Relaxed point defects in AgAl5S8 (F-43m)

Each is one defect in a periodic cell, named by the atoms that it adds and removes. Nearby atoms may have rearranged, and its site needn't be the most stable one. Unless it was free, the lattice is the bulk crystal's, which may come from another functional.

One S vacancy (Ag4Al20S31, charge +2), loosely relaxed in r2SCAN+rVV10:
55
Lattice="0 10.092 0 -10.092 0 0 0 0 10.092" pbc="T T T"
Ag -10.019 0.074 0.052
S -6.247 1.166 1.169
S -8.928 3.847 1.169
S -1.166 6.214 1.153
S -3.88 8.928 1.153
S -1.436 1.347 1.356
Al -3.778 1.355 1.358
S -3.679 3.687 1.384
Al -1.34 3.69 1.356
Al -8.741 6.315 1.358
S -6.409 6.415 1.385
S -8.747 8.657 1.356
Al -6.404 8.754 1.357
Al -7.564 2.53 2.529
Al -2.57 7.524 2.473
S -3.67 1.393 3.686
Al -1.337 1.352 3.696
Al -3.725 3.733 3.729
S -1.377 3.682 3.689
S -8.703 6.423 3.686
Al -6.363 6.369 3.729
S -6.412 8.718 3.689
Al -8.743 8.757 3.696
S -8.927 1.167 3.848
S -1.194 8.901 3.759
S -6.22 3.874 3.875
S -3.847 6.248 3.912
Ag -0.043 5.114 5.087
Ag -4.98 10.053 5.085
Al -1.287 8.809 6.063
S -1.168 1.149 6.22
S -8.946 8.927 6.22
Al -8.739 1.356 6.314
S -3.846 3.911 6.252
S -6.184 6.248 6.252
S -6.406 1.382 6.417
S -8.712 3.688 6.417
Al -6.368 3.726 6.37
Al -3.685 6.41 6.416
S -1.312 6.547 6.549
S -3.55 8.783 6.549
Al -2.569 2.473 7.525
Al -7.621 7.526 7.525
S -8.736 1.359 8.65
S -6.409 3.685 8.72
Al -6.399 1.353 8.755
Al -8.742 3.696 8.755
Al -1.279 6.06 8.812
S -3.532 6.563 8.788
Al -4.035 8.815 8.812
S -3.879 1.149 8.927
S -1.195 3.755 8.905
S -8.946 6.216 8.926
S -6.34 8.9 8.905
Ag -4.981 5.115 10.032

One S vacancy (Ag4Al20S31, charge -2), relaxed in r2SCAN+rVV10:
55
Lattice="0 10.092 0 -10.092 0 0 0 0 10.092" pbc="T T T"
Ag -10.085 0.006 0.05
S -6.196 1.051 1.13
S -9.041 3.896 1.129
S -1.189 6.261 1.136
S -3.831 8.903 1.136
Al -3.795 1.318 1.316
S -3.681 3.671 1.291
Al -8.773 6.296 1.316
S -6.42 6.412 1.29
S -1.432 1.385 1.386
Al -1.338 3.741 1.353
S -8.706 8.66 1.387
Al -6.35 8.754 1.353
Al -2.441 7.651 2.491
Al -7.333 2.759 2.956
S -3.759 1.483 3.641
Al -4.007 3.917 3.614
Al -6.173 6.085 3.612
S -8.608 6.333 3.64
Al -1.365 1.369 3.734
S -1.525 3.701 3.685
S -6.391 8.566 3.684
Al -8.722 8.727 3.734
S -3.694 6.397 3.845
S -9.008 1.085 3.91
S -1.141 8.951 3.852
Ag -5.091 0.018 4.973
Ag -10.075 5.003 4.972
S -1.221 1.2 6.227
S -8.892 8.871 6.227
Al -8.768 1.324 6.298
S -3.948 3.891 6.268
S -6.201 6.143 6.268
Al -3.691 6.402 6.314
Al -1.324 8.768 6.327
S -6.418 1.419 6.433
S -8.673 3.674 6.432
S -1.348 6.426 6.39
S -3.666 8.744 6.39
Al -6.343 3.75 6.647
Al -2.571 2.536 7.54
Al -7.556 7.52 7.54
S -8.751 1.34 8.662
Al -1.294 6.395 8.731
S -3.622 6.47 8.651
S -1.353 8.739 8.672
Al -3.697 8.798 8.731
Al -6.412 1.246 8.816
Al -8.846 3.68 8.815
S -3.873 1.175 8.873
S -6.494 3.598 8.896
S -1.218 3.872 8.851
S -8.917 6.219 8.873
S -6.22 8.874 8.85
Ag -4.981 5.111 9.996

One S vacancy (Ag4Al20S31, charge -1, atomic moments summing to 0.4 μB), relaxed in r2SCAN+rVV10:
55
Lattice="0 10.092 0 -10.092 0 0 0 0 10.092" pbc="T T T"
Ag -4.981 5.111 0.021
S -6.192 1.109 1.143
S -8.983 3.899 1.143
S -1.21 6.232 1.145
S -3.86 8.882 1.145
Al -3.766 1.296 1.307
Al -1.302 3.715 1.317
Al -8.796 6.326 1.307
Al -6.377 8.79 1.317
S -1.406 1.367 1.361
S -3.658 3.647 1.353
S -6.445 6.434 1.353
S -8.724 8.686 1.361
Al -2.51 7.582 2.508
Al -7.285 2.807 2.871
S -3.672 1.414 3.649
S -8.678 6.42 3.649
Al -1.295 1.321 3.706
S -1.382 3.674 3.674
Al -3.705 3.76 3.68
Al -6.332 6.386 3.68
S -6.418 8.71 3.674
Al -8.771 8.797 3.706
S -3.863 6.229 3.812
S -1.169 8.923 3.847
S -8.964 1.128 3.895
Ag -5.047 0.056 5.034
Ag -10.036 5.045 5.034
S -1.203 1.177 6.224
S -3.929 3.849 6.214
S -6.243 6.163 6.214
S -8.915 8.889 6.224
Al -8.771 1.321 6.314
Al -3.732 6.36 6.31
Al -1.339 8.753 6.329
S -6.421 1.42 6.438
S -8.672 3.671 6.438
S -1.396 6.407 6.377
S -3.685 8.696 6.377
Al -6.353 3.74 6.603
Al -2.55 2.502 7.546
Al -7.589 7.542 7.546
S -3.671 6.421 8.648
S -8.727 1.365 8.676
Al -1.338 6.365 8.724
S -1.389 8.703 8.674
Al -3.727 8.754 8.724
Al -6.393 1.286 8.815
Al -8.806 3.699 8.815
S -3.871 1.155 8.875
S -6.447 3.645 8.861
S -1.21 3.86 8.863
S -8.937 6.221 8.875
S -6.232 8.882 8.863
Ag -0.004 10.088 10.071

One interstitial S atom (Ag4Al20S33, charge -2), loosely relaxed in r2SCAN+rVV10:
57
Lattice="0 10.092 0 -10.092 0 0 0 0 10.092" pbc="T T T"
Ag -9.986 0.018 0.001
Ag -5.012 5.127 0.023
S -8.92 3.776 1.055
S -1.261 6.207 1.067
Al -8.677 6.444 1.062
S -6.235 1.154 1.222
Al -1.335 3.69 1.238
S -3.892 8.892 1.222
Al -3.743 1.283 1.338
S -1.406 1.333 1.343
S -3.692 3.617 1.344
Al -6.403 8.731 1.43
S -6.394 6.421 1.466
S -8.72 8.726 1.469
Al -7.617 2.556 2.508
Al -2.493 7.508 2.51
S -9.037 6.051 3.171
S -1.417 3.614 3.568
S -3.674 1.345 3.658
Al -1.283 1.308 3.678
Al -3.72 3.731 3.681
S -6.581 8.565 3.767
S -8.926 1.325 3.869
S -6.227 3.88 3.882
S -3.73 6.195 3.861
S -1.147 8.885 3.883
Al -6.791 6.241 3.988
Al -8.899 8.28 3.954
Ag -5.113 10.027 4.983
Ag -0.219 4.841 5.138
S -8.417 6.727 5.641
S -1.227 1.278 6.209
S -3.761 3.822 6.204
Al -3.587 6.392 6.35
S -6.366 1.422 6.427
Al -8.733 1.462 6.355
Al -6.227 3.759 6.434
S -5.822 6.123 6.353
S -3.624 8.766 6.424
Al -1.289 8.913 6.447
S -9.012 9.325 6.4
S -8.629 3.721 6.461
S -1.326 6.511 6.472
Al -7.571 7.641 7.436
Al -2.527 2.52 7.58
S -8.678 1.43 8.723
S -3.632 6.449 8.717
Al -6.364 1.311 8.773
S -6.353 3.647 8.764
Al -8.699 3.724 8.78
Al -1.337 6.436 8.794
Al -3.753 8.764 8.766
S -1.417 8.78 8.775
S -3.874 1.17 8.929
S -1.174 3.868 8.889
S -8.889 6.255 8.893
S -6.236 8.906 8.895

One interstitial S atom (Ag4Al20S33, charge -1, atomic moments summing to 0.8 μB), loosely relaxed in r2SCAN+rVV10:
57
Lattice="0 10.092 0 -10.092 0 0 0 0 10.092" pbc="T T T"
Ag -10.041 0.034 0.01
Ag -5.003 5.09 0.018
Al -8.672 6.452 0.984
S -8.922 3.773 1.079
S -1.262 6.207 1.083
S -6.221 1.152 1.229
S -3.888 8.91 1.229
Al -1.321 3.715 1.277
Al -3.729 1.305 1.362
S -1.391 1.363 1.39
S -3.673 3.643 1.388
S -6.393 6.419 1.429
S -8.718 8.731 1.426
Al -6.394 8.739 1.415
Al -7.613 2.528 2.512
Al -2.513 7.518 2.511
S -8.989 6.117 3.112
S -1.403 3.639 3.647
Al -1.282 1.308 3.725
S -3.663 1.372 3.69
Al -3.735 3.753 3.724
S -6.577 8.564 3.773
S -8.921 1.27 3.872
S -6.249 3.884 3.895
Al -6.744 6.244 3.911
S -3.778 6.211 3.869
Al -8.896 8.368 3.886
S -1.151 8.877 3.896
Ag -0.046 4.995 4.986
Ag -5.106 10.03 4.979
S -8.481 6.69 5.591
S -1.197 1.247 6.227
S -3.792 3.842 6.227
Al -8.715 1.425 6.359
S -6.36 1.419 6.433
Al -6.255 3.753 6.444
S -5.882 6.178 6.36
Al -3.624 6.413 6.355
S -3.621 8.77 6.428
Al -1.285 8.874 6.447
S -8.956 9.264 6.384
S -8.657 3.699 6.459
S -1.352 6.47 6.46
Al -7.563 7.585 7.462
Al -2.534 2.506 7.585
S -8.688 1.406 8.72
S -3.644 6.443 8.716
Al -6.365 1.3 8.778
S -6.385 3.645 8.769
Al -8.732 3.69 8.798
Al -1.357 6.396 8.799
S -1.401 8.744 8.77
Al -3.745 8.766 8.773
S -1.184 3.857 8.898
S -8.908 6.227 8.852
S -6.23 8.903 8.915
S -3.867 1.171 8.951

One interstitial Ag atom (Ag5Al20S32, charge +1), relaxed in r2SCAN+rVV10:
57
Lattice="0 10.092 0 -10.092 0 0 0 0 10.092" pbc="T T T"
S -6.237 1.19 1.179
Al -1.369 3.67 1.238
S -8.923 3.867 1.179
S -1.173 6.208 1.18
S -3.851 8.896 1.18
Al -3.731 1.308 1.291
S -1.397 1.327 1.32
S -3.712 3.642 1.321
Al -8.769 6.36 1.341
S -6.428 6.431 1.388
S -8.701 8.702 1.388
Al -6.355 8.776 1.373
Al -7.575 2.524 2.516
Al -2.516 7.558 2.516
S -1.491 3.547 3.548
S -3.703 1.336 3.619
Al -1.365 1.239 3.663
Al -3.799 3.674 3.664
S -8.703 6.427 3.672
Al -6.327 6.389 3.707
S -6.417 8.716 3.696
Al -8.745 8.803 3.708
S -8.923 1.185 3.856
S -6.24 3.884 3.878
S -3.855 6.21 3.857
S -1.156 8.891 3.879
Ag -0.19 4.864 4.804
Ag -5.029 0.012 5.072
S -1.179 1.179 6.203
S -3.86 3.861 6.204
Ag -8.835 6.303 6.321
S -6.165 6.275 6.259
S -8.857 8.968 6.259
Al -8.769 1.338 6.354
S -6.427 1.387 6.427
S -8.726 3.671 6.402
Al -6.34 3.704 6.373
Al -3.705 6.362 6.357
S -1.373 6.408 6.406
S -3.656 8.705 6.428
Al -1.338 8.795 6.375
Al -2.519 2.522 7.549
Al -7.402 7.727 7.712
S -8.695 1.397 8.692
S -6.426 3.705 8.702
S -3.644 6.437 8.695
S -1.337 8.708 8.704
Al -6.355 1.383 8.771
Al -8.754 3.713 8.786
Al -1.329 6.38 8.792
Al -3.659 8.776 8.771
S -3.853 1.187 8.89
S -1.157 3.883 8.886
S -8.866 6.266 8.959
S -6.134 8.999 8.99
Ag -5.044 5.103 10.067
Ag -10.024 10.089 10.066

One interstitial Al atom (Ag4Al21S32, charge +3), relaxed in r2SCAN+rVV10:
57
Lattice="0 10.092 0 -10.092 0 0 0 0 10.092" pbc="T T T"
Ag -10.083 0.012 0.017
S -6.224 1.18 1.163
S -8.915 3.871 1.164
S -1.185 6.219 1.164
S -3.876 8.91 1.162
Al -3.736 1.23 1.302
S -1.413 1.407 1.346
S -3.651 3.644 1.349
Al -1.235 3.73 1.307
Al -8.866 6.359 1.305
S -8.688 8.682 1.346
Al -6.366 8.861 1.306
S -6.452 6.445 1.352
Al -5.052 5.042 2.304
Al -7.648 2.447 2.463
Al -2.451 7.644 2.459
S -3.641 1.295 3.647
S -8.793 6.453 3.649
Al -1.283 1.281 3.682
S -1.29 3.644 3.656
Al -8.813 8.81 3.683
S -6.451 8.81 3.655
S -6.254 3.836 3.778
S -3.848 6.251 3.771
S -8.931 1.164 3.854
S -1.17 8.924 3.85
Al -3.485 3.486 4.016
Al -6.601 6.616 4.017
Ag -5.033 0.014 5.085
Ag -10.079 5.06 5.082
S -1.183 1.175 6.206
S -8.919 8.912 6.206
S -3.88 3.871 6.285
S -6.223 6.215 6.286
Al -8.784 1.311 6.38
S -6.436 1.395 6.405
S -8.7 3.658 6.405
S -1.402 6.428 6.401
S -3.666 8.691 6.402
Al -1.319 8.776 6.383
Al -6.391 3.704 6.495
Al -3.711 6.381 6.487
Al -2.481 2.476 7.602
Al -7.619 7.614 7.602
Al -6.402 1.268 8.739
S -8.727 1.366 8.704
Al -8.826 3.692 8.74
Al -1.269 6.399 8.736
S -1.364 8.73 8.711
Al -3.695 8.823 8.737
S -6.484 3.61 8.773
S -3.605 6.487 8.758
S -3.885 1.179 8.912
S -1.185 3.879 8.913
S -8.915 6.21 8.913
S -6.215 8.909 8.912
Ag -5.042 5.064 9.863

One interstitial Al atom (Ag4Al21S32, charge +2, atomic moments summing to 0.3 μB), relaxed in r2SCAN+rVV10:
57
Lattice="0 10.092 0 -10.092 0 0 0 0 10.092" pbc="T T T"
Ag -0.002 0.001 0.014
S -6.215 1.181 1.167
S -8.914 3.88 1.168
S -1.176 6.222 1.166
S -3.873 8.919 1.165
Al -3.73 1.245 1.3
S -1.405 1.402 1.343
S -3.634 3.638 1.338
Al -1.234 3.729 1.322
Al -8.85 6.365 1.301
S -6.457 6.461 1.342
S -8.693 8.689 1.344
Al -6.366 8.862 1.321
Al -5.115 4.978 2.309
Al -7.604 2.491 2.467
Al -2.451 7.644 2.45
S -3.627 1.294 3.651
Al -1.273 1.276 3.681
S -1.281 3.632 3.672
S -3.863 6.236 3.744
S -8.796 6.467 3.652
Al -8.818 8.822 3.681
S -6.462 8.817 3.672
S -8.92 1.175 3.84
S -6.273 3.821 3.839
S -1.172 8.922 3.845
Al -3.482 3.496 4.023
Al -6.593 6.616 4.023
Ag -5.029 0.017 5.088
Ag -10.077 5.065 5.085
S -1.18 1.163 6.207
S -8.931 8.915 6.207
S -3.873 3.87 6.3
S -6.224 6.221 6.3
Al -8.789 1.306 6.377
S -6.445 1.378 6.412
S -8.716 3.65 6.411
S -1.409 6.427 6.398
S -3.667 8.684 6.398
Al -1.319 8.775 6.374
Al -6.393 3.702 6.457
Al -3.722 6.37 6.479
Al -2.468 2.494 7.587
Al -7.6 7.627 7.586
Al -6.4 1.271 8.743
S -8.731 1.363 8.709
Al -8.823 3.694 8.743
Al -1.273 6.394 8.736
S -1.368 8.726 8.706
Al -3.7 8.82 8.736
S -6.485 3.609 8.751
S -3.61 6.483 8.758
S -3.872 1.177 8.901
S -1.181 3.878 8.918
S -8.917 6.222 8.902
S -6.217 8.913 8.918
Ag -5.05 5.051 9.859

S in place of one Ag atom (Ag3Al20S33, charge +3), loosely relaxed in r2SCAN+rVV10:
56
Lattice="0 10.092 0 -10.092 0 0 0 0 10.092" pbc="T T T"
S -6.208 1.168 1.18
S -8.92 3.869 1.181
S -1.161 6.257 1.154
S -3.822 8.926 1.157
Al -3.753 1.331 1.306
Al -1.337 3.827 1.339
Al -8.767 6.316 1.289
S -8.644 8.758 1.336
Al -6.244 8.762 1.322
S -1.348 1.451 1.379
S -3.665 3.668 1.364
S -6.434 6.436 1.355
Al -7.535 2.549 2.524
Al -2.529 7.555 2.53
S -3.639 1.365 3.639
S -8.733 6.468 3.616
S -6.43 8.727 3.65
Al -3.723 3.72 3.718
S -1.369 3.675 3.67
Al -6.376 6.372 3.711
S -8.908 1.182 3.834
Al -1.31 1.339 3.774
Al -8.763 8.795 3.773
S -1.161 8.93 3.831
S -6.237 3.859 3.891
S -3.876 6.221 3.859
Ag -5.059 0.052 5.044
Ag -10.013 5.036 5.043
S -1.178 1.159 6.221
Al -8.82 1.261 6.236
S -3.897 3.851 6.229
S -6.239 6.191 6.224
S -8.922 8.904 6.217
Al -1.344 8.739 6.26
Al -6.404 3.682 6.403
Al -3.726 6.36 6.363
S -1.371 6.407 6.406
S -3.673 8.714 6.412
S -6.505 1.315 6.507
S -8.771 3.574 6.512
Al -2.522 2.547 7.536
Al -7.535 7.562 7.536
S -1.36 8.702 8.629
Al -1.316 6.314 8.743
S -3.644 6.438 8.717
Al -3.753 8.771 8.749
Al -6.226 1.265 8.821
S -6.505 3.58 8.769
Al -8.818 3.853 8.825
S -8.812 1.237 8.854
S -3.823 1.174 8.907
S -1.177 3.864 8.923
S -8.91 6.254 8.902
S -6.21 8.906 8.917
S -9.969 0.054 10.042
Ag -5.06 5.038 10.038

S in place of one Ag atom (Ag3Al20S33, charge +1), relaxed in r2SCAN+rVV10:
56
Lattice="0 10.092 0 -10.092 0 0 0 0 10.092" pbc="T T T"
S -9.616 0.461 0.449
S -6.224 1.156 1.173
S -8.93 3.86 1.173
S -1.178 6.242 1.154
S -3.844 8.907 1.157
Al -3.796 1.329 1.279
S -1.429 1.481 1.3
Al -1.372 3.82 1.327
Al -8.758 6.286 1.276
S -8.603 8.66 1.297
Al -6.263 8.716 1.327
S -3.7 3.667 1.369
S -6.42 6.388 1.368
Al -7.58 2.505 2.5
Al -2.521 7.564 2.526
S -3.66 1.358 3.617
S -8.729 6.429 3.613
Al -1.334 1.336 3.706
Al -3.733 3.705 3.718
S -1.385 3.675 3.667
Al -6.382 6.351 3.718
S -6.412 8.699 3.666
Al -8.751 8.755 3.708
S -8.93 1.155 3.831
S -1.16 8.925 3.818
S -6.256 3.831 3.88
S -3.878 6.208 3.854
Ag -5.056 0.052 5.049
Ag -10.03 5.031 5.048
S -1.211 1.164 6.195
S -3.902 3.837 6.218
S -6.249 6.182 6.217
S -8.922 8.873 6.196
Al -8.854 1.23 6.279
Al -6.414 3.671 6.39
Al -3.723 6.362 6.351
S -1.378 6.412 6.395
S -3.674 8.706 6.396
Al -1.343 8.744 6.399
S -6.519 1.313 6.478
S -8.773 3.565 6.479
Al -2.524 2.539 7.558
Al -7.545 7.561 7.558
S -6.466 3.62 8.736
S -3.651 6.435 8.686
Al -1.321 6.454 8.726
Al -3.634 8.764 8.727
S -1.306 8.781 8.723
S -8.772 1.307 8.775
Al -6.325 1.284 8.799
Al -8.803 3.758 8.8
S -3.877 1.174 8.887
S -1.193 3.885 8.906
S -8.912 6.208 8.885
S -6.199 8.892 8.905
Ag -5.034 5.053 10.036

S in place of one Ag atom (Ag3Al20S33, charge +2, atomic moments summing to 0.7 μB), relaxed in r2SCAN+rVV10:
56
Lattice="0 10.092 0 -10.092 0 0 0 0 10.092" pbc="T T T"
S -9.476 0.6 0.547
S -6.232 1.161 1.171
S -8.925 3.851 1.171
S -1.193 6.224 1.157
S -3.86 8.893 1.158
Al -3.826 1.279 1.262
S -1.38 1.38 1.301
S -3.664 3.613 1.34
Al -1.343 3.792 1.299
Al -8.81 6.256 1.259
S -6.477 6.425 1.339
S -8.704 8.714 1.293
Al -6.289 8.746 1.299
Al -7.559 2.526 2.515
Al -2.526 7.559 2.533
S -3.642 1.335 3.594
S -1.367 3.639 3.64
S -8.754 6.447 3.59
S -6.447 8.72 3.639
Al -3.717 3.696 3.7
Al -6.392 6.37 3.699
S -8.924 1.162 3.826
Al -1.324 1.301 3.75
S -3.886 6.2 3.843
Al -8.784 8.764 3.751
S -1.169 8.916 3.844
S -6.24 3.848 3.869
Ag -5.055 0.043 5.034
Ag -10.041 5.031 5.034
Al -8.846 1.237 6.223
S -1.201 1.161 6.208
S -3.899 3.834 6.203
S -6.254 6.187 6.202
S -8.924 8.882 6.208
Al -6.406 3.681 6.39
Al -3.721 6.364 6.351
S -1.374 6.416 6.41
S -3.67 8.711 6.41
Al -1.337 8.749 6.439
S -6.52 1.312 6.474
S -8.775 3.563 6.475
Al -2.526 2.545 7.554
Al -7.539 7.559 7.555
S -6.468 3.617 8.741
S -3.655 6.431 8.694
Al -1.327 6.46 8.743
Al -3.625 8.759 8.743
S -8.788 1.289 8.785
Al -6.295 1.284 8.791
Al -8.802 3.786 8.792
S -1.286 8.799 8.777
S -3.867 1.166 8.885
S -1.181 3.872 8.908
S -8.92 6.216 8.884
S -6.212 8.904 8.908
Ag -5.039 5.051 10.064

S in place of one Al atom (Ag4Al19S33, charge +1), loosely relaxed in r2SCAN+rVV10:
56
Lattice="0 10.092 0 -10.092 0 0 0 0 10.092" pbc="T T T"
S -6.236 1.172 1.169
S -8.92 3.856 1.169
S -1.187 6.215 1.175
S -3.878 8.906 1.176
Al -3.74 1.333 1.331
Al -1.333 3.694 1.317
Al -8.76 6.352 1.331
Al -6.399 8.759 1.317
S -1.399 1.362 1.363
S -3.678 3.669 1.366
S -6.424 6.414 1.366
S -8.732 8.694 1.364
Al -7.567 2.526 2.521
Al -2.537 7.556 2.511
Al -1.331 1.315 3.695
S -3.669 1.376 3.663
Al -3.721 3.74 3.733
S -1.381 3.652 3.653
S -8.717 6.424 3.663
Al -6.353 6.371 3.734
S -6.442 8.712 3.653
Al -8.778 8.762 3.695
S -3.872 6.22 3.775
S -8.919 1.174 3.858
S -6.222 3.871 3.87
S -1.189 8.905 3.868
Ag -0.034 5.062 5.033
Ag -5.031 10.058 5.032
S -1.185 1.176 6.214
S -3.863 3.778 6.225
S -6.315 6.231 6.225
S -8.917 8.908 6.215
Al -8.754 1.339 6.342
S -6.417 1.368 6.416
S -8.724 3.676 6.416
Al -6.357 3.736 6.37
S -1.386 6.444 6.443
S -3.649 8.707 6.443
Al -1.246 8.847 6.376
S -3.585 6.508 6.52
Al -2.531 2.513 7.557
Al -7.58 7.563 7.558
S -8.724 1.37 8.679
S -6.441 3.652 8.713
S -3.642 6.451 8.704
S -1.382 8.709 8.71
Al -6.395 1.315 8.758
Al -8.778 3.698 8.758
Al -1.241 6.377 8.845
Al -3.714 8.853 8.845
S -3.876 1.177 8.906
S -1.186 3.874 8.906
S -8.916 6.218 8.907
S -6.218 8.908 8.906
Ag -5.03 5.062 10.032
Ag -10.08 0.013 10.075

Ag in place of one S atom (Ag5Al20S31, charge +3), relaxed in r2SCAN+rVV10:
56
Lattice="0 10.092 0 -10.092 0 0 0 0 10.092" pbc="T T T"
Ag -1.489 8.612 0.136
Ag -9.71 0.38 0.225
S -6.271 1.149 1.154
S -8.942 3.82 1.153
S -1.187 6.2 1.196
S -3.891 8.903 1.199
Al -1.355 3.623 1.323
Al -6.468 8.734 1.324
Al -3.84 1.345 1.375
S -1.477 1.285 1.367
S -3.687 3.667 1.372
Al -8.745 6.251 1.374
S -6.423 6.403 1.373
S -8.804 8.614 1.367
Al -7.565 2.526 2.533
Al -2.606 7.484 2.574
Al -1.355 1.33 3.724
S -3.684 1.377 3.692
Al -3.732 3.709 3.726
S -1.382 3.657 3.654
S -8.714 6.405 3.691
Al -6.381 6.356 3.726
Al -8.76 8.735 3.725
S -6.433 8.706 3.655
S -8.941 1.149 3.824
S -1.204 8.886 3.783
S -6.22 3.869 3.861
S -3.883 6.206 3.935
Ag -0.069 5.08 5.059
Ag -5.013 10.023 5.057
Al -1.289 8.801 6.082
S -1.16 1.139 6.225
S -3.837 3.901 6.25
S -6.189 6.253 6.249
S -8.951 8.929 6.225
Al -8.719 1.371 6.258
Al -6.355 3.735 6.348
S -6.385 1.391 6.389
S -8.698 3.705 6.388
Al -3.695 6.395 6.408
S -1.322 6.526 6.521
S -3.565 8.769 6.518
Al -2.572 2.459 7.516
Al -7.631 7.517 7.516
S -8.667 1.424 8.586
Al -6.351 1.387 8.726
Al -8.703 3.74 8.725
S -6.371 3.719 8.699
Al -1.271 6.003 8.755
S -3.517 6.575 8.794
Al -4.088 8.821 8.751
S -3.878 1.126 8.933
S -1.19 3.716 8.913
S -8.964 6.212 8.933
S -6.374 8.9 8.912
Ag -4.956 5.134 10.031

Ag in place of one S atom (Ag5Al20S31, charge +2, atomic moments summing to 0.6 μB), relaxed in r2SCAN+rVV10:
56
Lattice="0 10.092 0 -10.092 0 0 0 0 10.092" pbc="T T T"
Ag -9.771 0.323 0.271
S -6.26 1.162 1.159
S -8.932 3.834 1.159
S -1.176 6.211 1.16
S -3.883 8.918 1.16
Al -3.805 1.341 1.345
Al -1.352 3.7 1.341
Al -8.753 6.29 1.345
Al -6.394 8.741 1.341
S -1.46 1.356 1.371
S -3.689 3.675 1.372
S -6.419 6.405 1.372
S -8.738 8.634 1.371
Al -7.562 2.532 2.525
Al -2.563 7.531 2.495
Al -1.356 1.335 3.71
S -3.687 1.385 3.674
Al -3.736 3.724 3.716
S -1.393 3.667 3.674
S -8.709 6.407 3.674
Al -6.37 6.358 3.716
Al -8.759 8.738 3.71
S -6.427 8.701 3.674
S -8.932 1.162 3.828
S -1.192 8.901 3.792
S -6.221 3.872 3.865
S -3.862 6.232 3.892
Ag -0.049 5.082 5.048
Ag -5.013 10.045 5.048
Al -1.307 8.787 6.144
S -1.173 1.157 6.211
S -3.858 3.898 6.233
S -6.196 6.236 6.233
S -8.936 8.921 6.211
Al -8.742 1.352 6.269
S -6.409 1.38 6.394
S -8.714 3.685 6.393
Al -6.371 3.723 6.354
Al -3.704 6.39 6.389
S -1.337 6.489 6.492
S -3.605 8.757 6.492
Al -2.559 2.495 7.522
Al -7.599 7.535 7.522
S -8.711 1.383 8.606
Al -6.375 1.343 8.731
Al -8.751 3.719 8.731
S -6.414 3.68 8.7
Al -1.295 6.128 8.786
S -3.585 6.509 8.758
Al -3.966 8.799 8.786
S -3.877 1.159 8.91
S -1.189 3.781 8.9
S -8.935 6.217 8.91
S -6.313 8.904 8.9
Ag -1.238 8.856 8.889
Ag -5.007 5.086 10.034

Ag in place of one Al atom (Ag5Al19S32, charge -2), loosely relaxed in r2SCAN+rVV10:
56
Lattice="0 10.092 0 -10.092 0 0 0 0 10.092" pbc="T T T"
S -6.11 1.067 1.064
S -9.027 3.984 1.062
S -1.217 6.256 1.169
S -3.834 8.873 1.171
Al -3.75 1.312 1.312
Al -1.3 3.728 1.318
Al -8.779 6.344 1.312
Al -6.362 8.794 1.316
S -1.393 1.373 1.381
S -3.658 3.665 1.38
S -6.426 6.436 1.38
S -8.717 8.7 1.381
Ag -7.593 2.504 2.541
Al -2.523 7.566 2.525
Al -1.3 1.31 3.734
S -3.651 1.385 3.66
Al -3.75 3.733 3.734
S -1.392 3.663 3.673
Al -6.358 6.342 3.734
S -8.706 6.441 3.661
S -6.428 8.7 3.672
Al -8.781 8.792 3.734
S -3.833 6.259 3.882
S -1.216 8.875 3.879
S -9.031 1.06 3.984
S -6.11 3.982 3.978
Ag -5.041 0.019 5.027
Ag -10.073 5.051 5.026
S -1.216 1.166 6.262
Al -8.781 1.311 6.345
Al -6.362 3.729 6.343
S -3.834 3.874 6.264
S -6.217 6.257 6.264
S -8.925 8.876 6.262
S -6.428 1.374 6.438
S -8.717 3.664 6.436
Al -3.717 6.375 6.374
S -1.379 6.421 6.424
S -3.67 8.713 6.425
Al -1.332 8.76 6.378
Al -2.523 2.52 7.571
Al -7.573 7.566 7.571
S -8.706 1.385 8.696
S -6.426 3.664 8.702
S -3.663 6.43 8.708
S -1.38 8.713 8.717
Al -6.358 1.311 8.795
Al -8.779 3.733 8.794
Al -1.33 6.376 8.762
Al -3.717 8.764 8.762
S -3.833 1.164 8.878
S -1.217 3.876 8.882
S -8.93 6.258 8.879
S -6.217 8.873 8.879
Ag -10.073 0.019 10.087
Ag -5.043 5.049 10.088

Al in place of one S atom (Ag4Al21S31, charge +1), loosely relaxed in r2SCAN+rVV10:
56
Lattice="0 10.092 0 -10.092 0 0 0 0 10.092" pbc="T T T"
Ag -5.062 5.101 0
S -6.245 1.225 1.223
S -8.946 3.913 1.205
S -1.341 1.331 1.283
Al -1.331 3.688 1.335
S -8.837 8.833 1.269
S -3.946 8.987 1.299
Al -3.704 1.373 1.373
S -3.655 3.718 1.396
S -1.222 6.332 1.444
Al -8.756 6.496 1.358
S -6.431 6.495 1.416
Al -6.464 8.843 1.368
Al -7.585 2.556 2.563
Al -2.609 7.658 2.678
Al -8.817 8.857 3.633
Al -1.319 1.344 3.653
S -3.658 1.435 3.699
S -1.378 3.663 3.663
Al -3.736 3.767 3.745
S -8.714 6.517 3.681
S -6.495 8.796 3.699
Al -6.386 6.446 3.752
S -8.938 1.22 3.903
S -6.248 3.903 3.912
S -3.936 6.281 3.947
S -1.192 9.024 3.885
Ag -9.941 4.938 4.973
Ag -4.997 10.082 5.062
S -1.384 6.505 6.115
S -1.165 1.204 6.256
S -3.856 3.915 6.281
S -6.184 6.269 6.253
S -8.931 8.921 6.284
Al -1.272 8.859 6.32
Al -6.352 3.696 6.428
Al -3.731 6.452 6.449
Al -8.777 1.303 6.459
S -6.445 1.352 6.467
S -8.7 3.646 6.543
S -3.566 8.819 6.539
Al -2.534 2.507 7.564
Al -7.476 7.628 7.569
Al -0.585 5.901 8.112
S -8.826 1.208 8.818
Al -6.444 1.265 8.814
S -6.393 3.569 8.783
S -3.717 6.62 8.783
Al -8.703 3.513 8.897
S -1.12 3.778 8.892
S -8.533 6.137 8.927
Al -3.781 8.953 8.859
S -3.869 1.242 8.966
S -6.219 8.984 8.956
Ag -0.815 9.73 9.405
Al -1.662 7.423 9.541
